Relaxed point defects in SO8La4Se2Cu2 (Ccce)

Each is one defect in a periodic cell, named by the atoms that it adds and removes. Nearby atoms may have rearranged, and its site needn't be the most stable one. Unless it was free, the lattice is the bulk crystal's, which may come from another functional.

One Se vacancy (Cu16La32O64S8Se15, charge -2), loosely relaxed in r2SCAN:
135
Lattice="0 11.6202 0 0 0 11.6203 16.1007 2.9051 5.8102" pbc="T T T"
O 0.896 0.836 0.81
O 0.888 6.644 0.826
O 3.682 4.379 1.425
O 3.705 10.206 1.409
O 3.715 1.474 1.467
O 3.662 7.284 1.482
O 0.891 3.731 2.073
O 0.895 9.544 2.079
La 4.939 2.897 2.891
La 2.479 5.812 2.899
Se 6.577 5.786 2.906
La 4.929 8.726 2.885
La 2.498 11.617 2.89
Se 6.563 11.561 2.949
O 0.891 2.082 3.727
O 0.883 7.893 3.732
O 3.684 4.328 4.319
Cu 8.042 4.294 4.287
O 3.659 10.131 4.33
O 3.68 1.431 4.371
O 3.684 7.232 4.387
Cu 8.019 7.2 4.376
Cu 8.036 10.185 4.353
Cu 8.027 13.025 4.356
O 0.884 4.991 4.979
O 0.885 10.8 4.979
La 2.481 2.907 5.801
Se 6.582 2.913 5.779
La 11.154 2.913 5.805
La 4.916 5.807 5.801
Se 9.474 5.811 5.81
La 13.604 5.814 5.811
La 2.477 8.717 5.809
Se 6.586 8.694 5.816
La 11.153 8.716 5.819
S 16.082 8.719 5.816
La 4.929 11.621 5.803
Se 9.5 11.627 5.821
La 13.59 11.623 5.811
O 0.885 0.825 6.636
O 0.884 6.642 6.631
O 15.169 7.902 6.647
O 15.188 13.704 6.629
O 12.405 4.349 7.222
O 3.685 4.391 7.224
Cu 8.023 4.376 7.203
O 12.384 10.146 7.24
O 3.685 10.188 7.234
Cu 8.027 10.174 7.248
O 3.661 1.49 7.277
Cu 8.033 1.483 7.296
O 12.378 7.247 7.297
O 3.689 7.292 7.287
Cu 8.056 7.349 7.341
O 12.399 13.073 7.271
O 0.886 3.728 7.88
O 15.181 4.984 7.885
O 0.885 9.548 7.889
O 15.175 10.802 7.886
Se 9.52 3.036 8.603
La 4.932 2.892 8.719
La 13.6 2.919 8.702
La 2.478 5.813 8.709
Se 6.589 5.821 8.688
La 11.148 5.824 8.717
S 16.085 5.813 8.71
La 4.942 8.724 8.718
La 13.57 8.736 8.732
La 2.5 11.621 8.715
S 16.083 11.626 8.712
Se 6.576 11.673 8.652
La 11.133 11.661 8.72
Se 9.39 8.878 8.882
O 0.898 2.079 9.535
O 15.175 6.638 9.533
O 0.89 7.897 9.543
O 15.173 12.455 9.534
O 3.659 4.335 10.122
O 12.4 4.404 10.12
O 3.716 10.146 10.141
Cu 8.392 13.065 10.142
O 3.701 1.417 10.194
Cu 8.034 4.341 10.175
O 3.681 7.241 10.181
Cu 8.025 7.238 10.18
O 12.384 7.293 10.198
O 12.357 10.217 10.168
O 12.379 13.109 10.186
O 15.174 3.738 10.794
O 0.886 4.981 10.806
O 15.167 9.546 10.793
O 0.899 10.799 10.785
Cu 8.877 10.789 10.802
La 2.497 2.899 11.61
Se 6.56 2.945 11.555
La 11.131 2.91 11.586
S 16.081 2.908 11.617
La 4.925 5.81 11.611
Se 9.49 5.811 11.633
La 13.592 5.812 11.622
La 2.5 8.722 11.619
S 16.078 8.72 11.616
La 4.997 11.622 11.607
La 13.585 11.626 11.621
Se 6.57 8.659 11.667
La 11.127 8.716 11.662
O 15.173 7.894 12.443
Cu 8.865 12.446 12.44
O 15.169 13.7 12.438
Cu 7.993 4.333 13.03
O 12.381 4.336 13.048
O 12.4 7.223 13.124
Cu 8.031 7.303 13.095
O 12.378 10.14 13.059
Cu 8.373 10.163 13.086
O 12.358 13.029 13.079
O 15.174 4.979 13.703
O 15.174 10.797 13.704
Se 9.384 2.743 14.363
La 13.573 2.893 14.509
La 11.147 5.806 14.53
S 16.086 5.806 14.522
La 13.599 8.709 14.541
La 11.129 11.588 14.528
S 16.082 11.626 14.527
Se 9.515 8.603 14.651
O 15.182 6.633 15.351
O 15.172 12.451 15.352
O 12.379 4.38 15.946
O 12.405 7.28 16.022
O 12.396 10.176 15.97
O 12.384 13.102 16.003
O 15.178 3.73 16.592
O 15.177 9.541 16.603
S 16.091 2.91 17.419

One Se vacancy (Cu16La32O64S8Se15, charge -1, atomic moments summing to 0.5 μB), relaxed in r2SCAN:
135
Lattice="0 11.6202 0 0 0 11.6203 16.1007 2.9051 5.8102" pbc="T T T"
O 0.897 0.834 0.813
O 0.894 6.643 0.825
O 3.695 4.379 1.422
O 3.703 10.202 1.413
O 3.71 1.473 1.469
O 3.678 7.287 1.475
O 0.896 3.73 2.074
O 0.895 9.544 2.082
La 4.935 2.898 2.89
La 2.481 5.812 2.897
Se 6.587 5.797 2.9
La 4.927 8.725 2.885
La 2.49 11.618 2.895
Se 6.626 11.585 2.895
O 0.897 2.082 3.73
O 0.888 7.894 3.735
O 3.69 4.329 4.321
Cu 8.046 4.298 4.288
Cu 8.048 7.23 4.34
O 3.681 10.139 4.328
O 3.695 1.428 4.371
O 3.69 7.233 4.385
Cu 8.03 10.185 4.374
Cu 8.043 13.039 4.358
O 0.89 4.994 4.979
O 0.89 10.794 4.981
La 2.483 2.905 5.804
Se 6.591 2.908 5.788
La 11.165 2.911 5.805
La 4.92 5.804 5.803
Se 9.467 5.811 5.812
La 13.612 5.813 5.813
La 2.479 8.719 5.808
Se 6.594 8.697 5.804
La 11.165 8.719 5.82
S 16.087 8.718 5.814
La 4.925 11.622 5.804
Se 9.504 11.633 5.822
La 13.606 11.623 5.811
O 0.89 0.823 6.636
O 0.889 6.646 6.631
O 15.177 7.9 6.645
O 15.187 13.704 6.631
Cu 8.051 4.333 7.241
O 12.401 4.343 7.229
O 3.687 4.389 7.228
O 3.697 10.192 7.236
Cu 8.042 10.162 7.23
O 12.388 10.15 7.244
O 3.678 1.482 7.28
Cu 8.029 1.487 7.287
O 12.386 7.247 7.296
O 3.695 7.29 7.284
Cu 8.061 7.339 7.333
O 12.398 13.061 7.279
O 0.892 3.729 7.882
O 15.184 4.981 7.889
O 0.889 9.543 7.884
O 15.179 10.798 7.889
La 4.927 2.895 8.72
La 13.601 2.912 8.71
Se 9.531 2.978 8.666
La 2.479 5.814 8.712
Se 6.597 5.811 8.692
La 11.164 5.823 8.718
S 16.09 5.811 8.713
La 4.933 8.723 8.718
La 13.585 8.733 8.729
La 2.488 11.62 8.713
Se 6.623 11.646 8.696
La 11.143 11.645 8.712
S 16.086 11.625 8.716
Se 9.411 8.849 8.846
O 0.899 2.081 9.538
O 15.18 6.638 9.535
O 0.892 7.892 9.538
O 15.172 12.451 9.537
O 3.675 4.335 10.131
O 12.398 4.396 10.133
O 3.709 10.146 10.141
Cu 8.233 13.08 10.144
O 3.699 1.421 10.191
Cu 8.03 4.375 10.181
O 3.693 7.243 10.186
Cu 8.042 7.228 10.161
O 12.389 7.296 10.201
O 12.353 10.214 10.165
O 12.362 13.1 10.195
Cu 8.617 10.751 10.741
O 15.178 3.734 10.792
O 0.892 4.982 10.803
O 15.17 9.546 10.794
O 0.899 10.796 10.788
La 2.489 2.9 11.614
Se 6.618 2.906 11.58
La 11.14 2.917 11.605
S 16.085 2.905 11.617
La 4.92 5.812 11.612
Se 9.505 5.822 11.63
La 13.605 5.812 11.623
La 2.487 8.719 11.617
Se 6.624 8.705 11.639
La 11.14 8.712 11.644
S 16.084 8.722 11.617
La 4.973 11.624 11.609
La 13.589 11.625 11.622
O 15.179 7.895 12.445
O 15.171 13.699 12.439
Cu 8.599 12.469 12.478
O 12.386 4.332 13.047
Cu 8.038 4.363 13.034
O 12.399 7.232 13.113
Cu 8.031 7.291 13.099
Cu 8.232 10.132 13.069
O 12.363 10.149 13.052
O 12.352 13.033 13.081
O 15.179 4.981 13.702
O 15.173 10.795 13.701
Se 9.409 2.78 14.392
La 13.589 2.895 14.513
La 11.164 5.808 14.53
S 16.09 5.809 14.523
La 13.599 8.715 14.534
La 11.139 11.603 14.536
S 16.085 11.622 14.523
Se 9.525 8.665 14.601
O 15.184 6.637 15.348
O 15.178 12.449 15.349
O 12.388 4.38 15.948
O 12.402 7.285 16.018
O 12.397 10.188 15.964
O 12.388 13.099 15.999
O 15.181 3.729 16.593
O 15.181 9.541 16.603
S 16.091 2.908 17.421

One Se vacancy (Cu16La32O64S8Se15, charge -3, atomic moments summing to 0.5 μB), loosely relaxed in r2SCAN:
135
Lattice="0 11.6202 0 0 0 11.6203 16.1007 2.9051 5.8102" pbc="T T T"
S -0.002 0.019 0.007
O 0.913 0.842 0.833
O 0.898 6.664 0.832
O 3.671 4.392 1.419
O 3.717 10.218 1.403
O 3.728 1.485 1.454
O 3.675 7.301 1.476
O 0.893 3.739 2.082
O 0.904 9.551 2.083
La 4.969 2.914 2.866
La 2.484 5.827 2.89
Se 6.571 5.821 2.893
La 4.943 8.737 2.889
La 2.509 11.635 2.876
Se 6.633 11.57 2.904
O 0.898 2.088 3.732
O 0.885 7.899 3.732
O 3.688 4.34 4.31
O 3.662 10.141 4.307
Cu 8.055 13.042 4.325
O 3.691 1.446 4.352
Cu 8.042 4.43 4.392
O 3.675 7.246 4.374
Cu 8.041 10.201 4.372
Cu 7.99 7.149 4.47
O 0.885 5.009 4.98
O 0.894 10.831 4.97
La 2.482 2.913 5.79
Se 6.566 2.929 5.777
La 11.141 2.937 5.838
La 4.913 5.827 5.79
La 13.598 5.833 5.842
La 2.472 8.728 5.792
Se 6.553 8.699 5.805
La 11.154 8.73 5.843
S 16.087 8.738 5.826
La 4.925 11.629 5.77
Se 9.499 11.642 5.83
La 13.554 11.644 5.842
Se 9.522 5.826 5.866
O 0.894 0.847 6.635
O 0.879 6.653 6.637
O 15.194 13.721 6.645
O 15.18 7.923 6.662
O 3.675 4.404 7.21
Cu 8.035 4.371 7.205
O 3.66 10.198 7.205
Cu 8.035 10.18 7.219
O 3.655 1.508 7.263
Cu 8.037 1.487 7.279
O 12.395 4.365 7.259
O 3.664 7.302 7.276
Cu 8.033 7.289 7.281
O 12.389 7.25 7.323
O 12.381 10.15 7.268
O 12.379 13.083 7.316
O 0.888 3.741 7.883
O 15.185 4.989 7.894
O 0.892 9.566 7.909
O 15.176 10.817 7.889
Se 6.461 11.647 8.539
La 4.943 2.912 8.697
La 13.57 2.933 8.742
Se 9.44 3.007 8.682
La 2.47 5.819 8.702
Se 6.562 5.828 8.68
S 16.087 5.819 8.72
La 4.926 8.721 8.696
Se 9.43 8.749 8.732
La 2.51 11.635 8.703
S 16.085 11.638 8.715
La 11.129 5.835 8.752
La 13.556 8.739 8.753
La 11.106 11.667 8.793
O 0.91 2.086 9.531
O 15.177 6.64 9.546
O 15.183 12.466 9.542
O 0.895 7.914 9.558
Cu 8.367 12.527 9.861
O 3.658 4.334 10.108
O 3.71 10.154 10.12
O 3.72 1.429 10.186
Cu 7.981 4.398 10.21
O 12.366 4.407 10.154
O 3.658 7.235 10.168
Cu 8.037 7.287 10.198
O 12.368 7.31 10.22
O 12.361 10.219 10.189
O 12.403 13.136 10.222
Cu 8.324 10.094 10.627
O 15.172 3.761 10.804
O 0.89 4.998 10.815
O 15.166 9.561 10.8
O 0.907 10.816 10.799
La 2.508 2.906 11.606
La 11.073 2.872 11.645
S 16.086 2.93 11.617
Se 6.569 2.955 11.586
La 4.924 5.798 11.593
Se 9.47 5.849 11.648
La 13.54 5.821 11.645
Se 6.48 8.644 11.582
La 2.516 8.736 11.606
S 16.073 8.731 11.62
La 5.027 11.626 11.601
La 11.108 8.783 11.704
La 13.566 11.652 11.654
Cu 9.552 11.759 11.74
O 15.171 7.901 12.444
O 15.189 13.714 12.441
Cu 8.044 4.303 13.038
O 12.363 4.351 13.078
O 12.385 7.25 13.148
Cu 8.006 7.388 13.055
O 12.418 10.153 13.097
O 12.428 13.077 13.141
Cu 8.472 10.23 13.159
O 15.179 4.991 13.707
O 15.184 10.815 13.718
La 13.576 2.93 14.547
S 16.091 5.817 14.526
La 11.113 11.646 14.513
S 16.085 11.645 14.545
Se 9.443 2.954 14.574
La 11.137 5.812 14.561
La 13.588 8.73 14.567
Se 9.466 8.576 14.694
O 15.193 6.64 15.362
O 15.177 12.466 15.372
O 12.402 4.416 15.988
O 12.408 7.303 16.047
O 12.382 10.201 15.988
O 12.39 13.141 16.045
O 15.197 3.758 16.618
O 15.182 9.56 16.616

One S vacancy (Cu16La32O64S7Se16, charge -6), loosely relaxed in r2SCAN:
135
Lattice="0 11.6202 0 0 0 11.6203 16.1007 2.9051 5.8102" pbc="T T T"
S 0.001 5.811 0.002
O 0.909 6.643 0.819
O 1.427 1.13 1.13
O 3.759 10.197 1.411
O 4.035 1.488 1.492
O 3.694 4.372 1.465
O 3.72 7.252 1.503
O 0.841 9.522 2.103
O 0.887 3.841 2.186
La 2.383 11.714 2.729
La 4.961 2.917 2.911
La 2.486 5.818 2.888
Se 6.595 5.812 2.903
La 4.858 8.742 2.87
Se 6.632 11.576 2.921
S 0.005 8.668 2.954
O 0.891 2.185 3.844
O 0.978 7.869 3.752
O 3.703 4.35 4.349
Cu 8.047 7.288 4.308
O 3.701 1.465 4.37
Cu 8.04 4.393 4.375
O 3.707 7.228 4.387
O 3.718 10.109 4.362
Cu 8.045 10.147 4.385
Cu 8.055 13.036 4.36
O 0.905 4.986 4.983
O 0.907 10.805 4.975
La 13.725 5.638 5.715
S 0.001 0.001 5.81
La 2.492 2.887 5.817
Se 6.615 2.912 5.803
La 11.097 2.908 5.818
S 0.001 5.811 5.808
La 4.897 5.803 5.805
Se 9.447 5.862 5.834
La 2.48 8.73 5.799
Se 6.573 8.688 5.794
La 11.278 8.72 5.812
La 4.831 11.616 5.803
Se 9.474 11.587 5.814
La 13.718 11.795 5.915
O 0.912 0.815 6.642
O 0.903 6.637 6.634
O 15.193 7.883 6.629
O 14.672 13.4 6.94
O 12.346 4.33 7.234
O 3.715 4.385 7.228
Cu 8.062 10.069 7.227
O 3.698 10.153 7.24
O 3.729 1.504 7.252
Cu 8.057 1.5 7.258
Cu 8.041 4.37 7.283
O 3.697 7.262 7.26
Cu 8.029 7.292 7.293
O 12.383 7.273 7.32
O 12.406 10.152 7.283
O 12.065 13.035 7.309
O 0.885 9.433 7.774
O 0.984 3.751 7.861
O 15.259 5.003 7.915
O 15.213 10.683 7.997
La 13.719 2.806 8.545
La 4.866 2.875 8.747
S 0.011 2.954 8.662
La 2.484 5.797 8.724
Se 6.578 5.814 8.713
La 11.242 5.787 8.692
La 4.954 8.698 8.695
Se 9.501 8.712 8.74
La 13.615 8.71 8.706
Se 6.662 11.622 8.663
La 11.138 11.607 8.731
Se 9.474 2.946 8.751
S 16.096 5.856 8.765
La 2.383 11.517 8.883
O 0.885 7.774 9.43
O 0.849 2.103 9.514
O 15.124 6.655 9.565
O 15.211 12.338 9.655
O 3.716 4.362 10.109
Cu 8.068 7.22 10.14
O 4.04 10.126 10.127
O 3.759 1.416 10.192
Cu 8.041 4.402 10.186
O 12.383 4.412 10.18
O 3.693 7.244 10.15
O 12.396 7.298 10.205
Cu 8.037 10.182 10.188
O 12.398 10.175 10.17
Cu 8.062 13.06 10.169
O 12.4 13.06 10.188
O 1.429 10.486 10.484
O 15.194 3.725 10.788
O 0.909 4.977 10.807
O 15.197 9.54 10.794
La 2.38 8.883 11.518
Se 6.631 2.938 11.601
La 11.273 2.907 11.627
La 4.823 5.804 11.616
Se 9.525 5.832 11.625
La 13.62 5.797 11.614
Se 6.646 8.667 11.626
La 11.206 8.717 11.625
La 5.006 11.624 11.615
Se 9.491 11.622 11.637
La 13.612 11.64 11.635
La 2.387 2.727 11.716
O 15.2 7.889 12.444
O 15.192 13.712 12.453
Cu 8.062 4.413 13.044
O 12.388 10.139 13.046
Cu 8.028 1.464 13.085
O 12.407 4.374 13.059
Cu 8.05 7.266 13.109
O 12.407 7.263 13.079
Cu 8.071 10.137 13.063
O 12.374 13.019 13.072
O 15.218 5.091 13.583
O 15.12 10.773 13.675
Se 9.445 2.907 14.508
La 11.15 5.83 14.518
Se 9.522 8.72 14.534
La 13.618 8.73 14.542
S 16.093 11.571 14.475
La 11.234 11.651 14.563
La 13.719 3.005 14.697
O 15.22 6.751 15.238
O 15.256 12.422 15.328
O 12.065 4.4 15.945
O 12.385 10.165 15.927
O 12.415 7.282 15.97
O 12.342 13.109 16.015
O 14.678 4.043 16.293
O 15.193 9.549 16.617

One interstitial La atom (Cu16La33O64S8Se16, charge +3), loosely relaxed in r2SCAN:
137
Lattice="0 11.6202 0 0 0 11.6203 16.1007 2.9051 5.8102" pbc="T T T"
O 0.923 0.821 0.824
O 0.908 6.671 0.79
O 3.646 4.393 1.408
O 3.648 10.201 1.414
O 3.645 1.472 1.458
O 3.641 7.281 1.461
O 0.916 3.711 2.06
O 0.92 9.546 2.083
La 2.344 5.807 2.829
S 0.006 2.892 2.89
La 4.759 2.895 2.874
Se 6.659 5.825 2.932
S -0.001 8.719 2.893
La 4.76 8.739 2.876
La 2.406 11.628 2.886
Se 6.523 11.624 2.896
O 0.914 2.061 3.712
Cu 7.714 3.717 3.692
O 0.89 7.88 3.717
Cu 7.713 7.965 3.692
Cu 8.137 12.918 4.214
O 3.537 4.313 4.302
O 3.522 7.266 4.348
O 3.634 10.153 4.335
Cu 8.068 10.344 4.323
O 3.644 1.428 4.381
O 0.905 10.83 4.943
O 0.909 4.996 4.975
La 2.342 2.845 5.804
La 11.323 2.884 5.814
Se 6.669 2.972 5.801
S 0.004 5.812 5.811
La 4.471 5.815 5.802
La 7.631 5.847 5.779
Se 10.233 5.809 5.819
La 13.681 5.801 5.811
Se 6.651 8.699 5.805
La 11.32 8.731 5.808
La 2.343 8.778 5.805
La 4.837 11.624 5.8
Se 9.525 11.64 5.813
La 13.687 11.622 5.81
O 0.913 6.631 6.641
O 15.215 13.694 6.632
O 0.905 0.792 6.658
O 15.215 7.916 6.659
O 3.64 10.201 7.224
O 12.462 10.152 7.248
O 3.643 1.475 7.27
O 12.529 4.291 7.266
O 3.529 4.361 7.252
O 3.54 7.316 7.305
O 12.533 7.259 7.327
O 12.463 13.033 7.294
Cu 8.149 10.342 7.381
Cu 8.136 12.919 7.42
O 0.895 3.721 7.887
Cu 7.748 3.733 7.882
O 15.208 4.972 7.878
Cu 7.713 7.931 7.901
O 0.912 9.573 7.915
O 15.202 10.809 7.866
S 0.002 2.891 8.72
La 4.772 2.891 8.727
La 13.704 2.892 8.721
Se 6.673 5.824 8.651
La 11.32 5.809 8.738
S 0.004 8.732 8.725
La 4.765 8.738 8.727
La 13.696 8.725 8.73
La 2.407 11.626 8.721
Se 6.516 11.625 8.709
La 11.266 11.618 8.736
Se 9.665 2.832 8.795
La 2.345 5.809 8.771
Se 9.669 8.78 8.774
O 0.926 2.068 9.534
O 15.219 6.627 9.534
O 15.203 12.446 9.537
O 0.912 7.905 9.55
O 3.646 4.344 10.142
Cu 7.984 10.125 10.102
O 3.645 10.155 10.145
O 3.654 1.429 10.189
O 12.468 4.371 10.154
O 3.645 7.235 10.189
O 12.463 7.289 10.207
O 12.45 10.194 10.155
Cu 8.061 13.048 10.152
O 12.458 13.083 10.195
Cu 8.131 4.215 10.318
Cu 8.134 7.4 10.328
O 15.204 3.764 10.817
O 0.91 4.97 10.813
O 15.202 9.553 10.806
O 0.922 10.79 10.791
La 2.405 2.9 11.612
Se 6.518 2.895 11.6
La 11.271 2.882 11.619
S 16.097 2.905 11.612
S -0.002 5.816 11.615
La 4.844 5.816 11.61
Se 9.506 5.81 11.619
La 13.684 5.811 11.625
La 2.405 8.727 11.613
Se 6.525 8.729 11.616
La 11.266 8.728 11.625
S 0.013 11.618 11.617
La 4.876 11.624 11.612
La 13.681 11.612 11.62
Se 9.39 11.578 11.657
O 15.207 7.882 12.441
O 15.205 13.664 12.406
Cu 8.165 4.17 12.884
Cu 8.067 7.334 12.934
O 12.462 4.325 13.035
O 12.459 10.146 13.045
Cu 7.985 1.502 13.111
O 12.463 7.241 13.089
O 12.457 13.041 13.087
Cu 7.984 10.029 13.214
O 15.202 4.967 13.706
O 15.221 10.813 13.693
Se 9.669 2.84 14.454
La 13.7 2.89 14.518
La 11.319 5.802 14.509
La 13.702 8.721 14.513
Se 9.7 8.767 14.477
La 11.272 11.616 14.509
O 15.213 6.619 15.366
O 15.199 12.45 15.366
O 12.532 4.354 15.916
O 12.533 7.323 15.981
O 12.466 10.202 15.952
O 12.462 13.085 15.995
O 15.221 3.731 16.6
O 15.202 9.523 16.576

One interstitial La atom (Cu16La33O64S8Se16, charge +2, atomic moments summing to 0.6 μB), loosely relaxed in r2SCAN:
137
Lattice="0 11.6202 0 0 0 11.6203 16.1007 2.9051 5.8102" pbc="T T T"
O 0.919 0.82 0.825
O 0.908 6.669 0.793
O 3.643 4.39 1.409
O 3.648 10.196 1.423
O 3.642 1.476 1.459
O 3.643 7.281 1.464
O 0.914 3.712 2.063
O 0.914 9.547 2.086
La 2.358 5.812 2.842
S 0.004 2.891 2.894
La 4.783 2.894 2.881
Se 6.637 5.808 2.869
La 4.78 8.733 2.886
La 2.416 11.625 2.894
Se 6.531 11.624 2.878
O 0.913 2.062 3.717
Cu 7.715 3.775 3.728
O 0.89 7.877 3.718
Cu 7.733 7.915 3.714
Cu 8.117 12.933 4.217
O 3.55 4.315 4.303
O 3.64 10.152 4.34
Cu 8.054 10.329 4.329
O 3.65 1.426 4.383
O 3.537 7.261 4.36
O 0.902 10.825 4.944
O 0.905 4.998 4.974
La 2.355 2.854 5.801
Se 6.674 2.916 5.778
La 11.306 2.883 5.817
S 0.002 5.813 5.812
La 4.519 5.807 5.803
La 7.691 5.844 5.768
Se 10.287 5.803 5.814
La 13.67 5.804 5.809
Se 6.645 8.745 5.813
La 11.321 8.736 5.811
La 2.351 8.775 5.804
La 4.854 11.627 5.806
Se 9.511 11.633 5.815
La 13.673 11.623 5.811
O 0.909 6.63 6.646
O 15.21 13.694 6.634
O 0.902 0.794 6.654
O 15.216 7.913 6.657
O 3.641 10.203 7.222
O 12.465 10.154 7.249
O 3.646 1.481 7.269
O 12.533 4.285 7.267
O 3.543 4.364 7.25
O 3.55 7.312 7.295
O 12.544 7.261 7.337
O 12.455 13.031 7.293
Cu 8.121 10.321 7.396
Cu 8.12 12.934 7.406
Cu 7.772 3.795 7.827
O 0.897 3.72 7.885
O 15.207 4.971 7.881
Cu 7.709 7.874 7.865
O 0.908 9.574 7.914
O 15.2 10.807 7.866
S 0.001 2.891 8.718
La 4.8 2.892 8.716
La 13.683 2.888 8.728
Se 6.663 5.829 8.697
La 11.31 5.813 8.737
S 0.002 8.732 8.724
La 4.779 8.736 8.721
La 13.689 8.727 8.735
La 2.42 11.629 8.718
Se 6.517 11.631 8.726
La 11.255 11.614 8.735
S 16.097 11.622 8.707
Se 9.644 2.824 8.798
La 2.36 5.812 8.762
Se 9.653 8.775 8.771
O 0.922 2.066 9.532
O 15.216 6.628 9.535
O 0.908 7.902 9.546
O 15.197 12.441 9.541
O 3.652 4.342 10.134
Cu 8.033 10.124 10.112
O 3.645 10.157 10.144
O 3.659 1.435 10.185
O 12.456 4.373 10.154
O 3.648 7.234 10.191
O 12.46 7.288 10.209
O 12.442 10.192 10.156
Cu 8.05 13.039 10.163
O 12.444 13.082 10.199
Cu 8.123 4.226 10.301
Cu 8.119 7.4 10.317
O 15.2 3.76 10.813
O 0.91 4.976 10.808
O 15.198 9.556 10.811
O 0.918 10.789 10.794
La 2.414 2.902 11.604
Se 6.529 2.884 11.601
La 11.255 2.883 11.62
S 16.094 2.904 11.61
La 4.852 5.812 11.612
Se 9.511 5.81 11.61
La 13.675 5.808 11.62
La 2.418 8.727 11.613
Se 6.529 8.742 11.616
La 11.251 8.726 11.624
S 0.009 11.617 11.618
La 4.874 11.625 11.616
La 13.662 11.614 11.618
Se 9.408 11.582 11.664
O 15.205 7.881 12.442
O 15.202 13.665 12.407
Cu 8.125 4.223 12.908
Cu 8.043 7.297 12.919
O 12.459 4.326 13.03
O 12.452 10.148 13.045
Cu 8.041 1.52 13.117
O 12.465 7.24 13.086
O 12.446 13.039 13.088
Cu 7.968 10.004 13.237
O 15.2 4.968 13.704
O 15.215 10.817 13.691
Se 9.663 2.855 14.463
La 13.686 2.889 14.513
La 11.312 5.804 14.502
La 13.689 8.724 14.513
Se 9.697 8.765 14.478
La 11.253 11.616 14.51
O 15.214 6.621 15.363
O 15.197 12.45 15.366
O 12.536 4.351 15.907
O 12.539 7.33 15.977
O 12.461 10.209 15.95
O 12.454 13.086 15.997
O 15.218 3.73 16.6
O 15.2 9.528 16.58
S 16.099 8.723 17.425

One interstitial Cu atom (Cu17La32O64S8Se16, charge +1), relaxed in r2SCAN:
137
Lattice="0 11.6202 0 0 0 11.6203 16.1007 2.9051 5.8102" pbc="T T T"
O 0.896 0.837 0.823
O 0.906 6.653 0.818
O 3.657 4.388 1.415
O 3.67 10.196 1.421
O 3.644 1.475 1.461
O 3.675 7.289 1.471
O 0.899 3.737 2.078
O 0.906 9.551 2.074
La 4.825 2.895 2.871
La 2.428 5.823 2.886
Se 6.615 5.828 2.869
La 4.875 8.727 2.894
La 2.435 11.619 2.896
Se 6.56 11.615 2.882
O 0.904 2.081 3.724
Cu 7.781 3.92 3.72
O 0.897 7.9 3.727
Cu 8.076 12.966 4.24
O 3.65 4.339 4.318
O 3.663 10.149 4.327
O 3.675 1.431 4.376
Cu 8.028 7.194 4.397
O 3.639 7.256 4.368
Cu 8.035 10.195 4.375
O 0.904 4.998 4.979
O 0.899 10.808 4.979
La 2.438 2.904 5.801
Se 6.677 2.936 5.806
La 11.211 2.913 5.822
Cu 7.777 5.032 5.825
La 4.796 5.838 5.797
La 13.639 5.829 5.814
Se 9.791 6.008 5.814
La 2.42 8.737 5.804
Se 6.571 8.727 5.789
La 11.237 8.764 5.809
La 4.874 11.607 5.797
La 13.647 11.647 5.814
Se 9.486 11.651 5.822
O 0.9 0.836 6.633
O 0.904 6.644 6.637
O 15.198 7.905 6.635
O 15.191 13.708 6.634
O 12.415 4.346 7.242
O 3.648 4.387 7.234
Cu 8.011 7.246 7.187
Cu 8.061 10.146 7.239
O 3.664 10.2 7.223
O 12.431 10.169 7.247
O 3.672 1.477 7.271
O 3.646 7.304 7.283
O 12.448 7.263 7.305
O 12.417 13.064 7.286
Cu 8.048 13.001 7.375
O 0.902 3.734 7.886
Cu 7.801 3.914 7.93
O 15.187 4.992 7.888
O 0.901 9.556 7.888
O 15.194 10.806 7.881
La 4.824 2.893 8.73
La 13.639 2.919 8.712
La 2.431 5.821 8.718
Se 6.602 5.835 8.703
La 11.225 5.844 8.731
S 16.094 5.814 8.714
La 4.872 8.731 8.705
Se 9.47 8.716 8.71
La 13.649 8.73 8.722
La 2.434 11.619 8.704
Se 6.555 11.597 8.707
La 11.214 11.615 8.724
S 16.096 11.633 8.708
Se 9.613 2.817 8.818
O 0.903 2.078 9.533
O 15.195 6.64 9.546
O 0.903 7.905 9.541
O 15.192 12.461 9.533
O 3.654 4.338 10.141
O 12.426 4.396 10.146
O 3.664 10.145 10.132
O 3.646 1.426 10.188
O 3.674 7.241 10.183
Cu 8.048 7.285 10.204
O 12.42 7.304 10.202
Cu 8.04 10.183 10.18
O 12.421 10.199 10.151
Cu 8.047 12.988 10.174
O 12.433 13.1 10.193
Cu 7.951 4.476 10.353
O 15.189 3.746 10.794
O 0.901 5.002 10.787
O 15.193 9.555 10.798
O 0.902 10.804 10.792
La 2.421 2.908 11.612
Se 6.557 2.858 11.591
La 11.23 2.903 11.622
S 16.092 2.917 11.617
La 4.868 5.821 11.614
Se 9.525 5.839 11.64
La 13.642 5.823 11.624
La 2.446 8.719 11.615
Se 6.563 8.718 11.611
La 11.205 8.738 11.624
S 16.098 8.725 11.619
La 4.878 11.619 11.608
Se 9.5 11.594 11.639
La 13.647 11.631 11.621
O 15.196 7.896 12.444
O 15.19 13.709 12.442
Cu 8.076 4.264 12.902
Cu 8.057 7.335 13.05
O 12.426 10.151 13.048
O 12.424 4.347 13.05
O 12.421 7.256 13.097
Cu 8.054 10.127 13.074
O 12.433 13.049 13.102
Cu 8.036 13.063 13.061
O 15.189 4.991 13.695
O 15.196 10.806 13.697
Se 9.617 2.83 14.448
La 13.638 2.921 14.53
La 11.225 5.843 14.521
S 16.096 5.813 14.522
La 13.654 8.729 14.524
La 11.219 11.614 14.522
S 16.096 11.634 14.525
Se 9.485 8.727 14.56
O 15.19 12.46 15.348
O 15.197 6.639 15.353
O 12.415 4.398 15.956
O 12.452 7.318 15.998
O 12.436 10.218 15.951
O 12.417 13.118 16.012
O 15.188 3.74 16.601
O 15.192 9.559 16.602
S 16.093 2.915 17.427
S 16.096 8.732 17.426
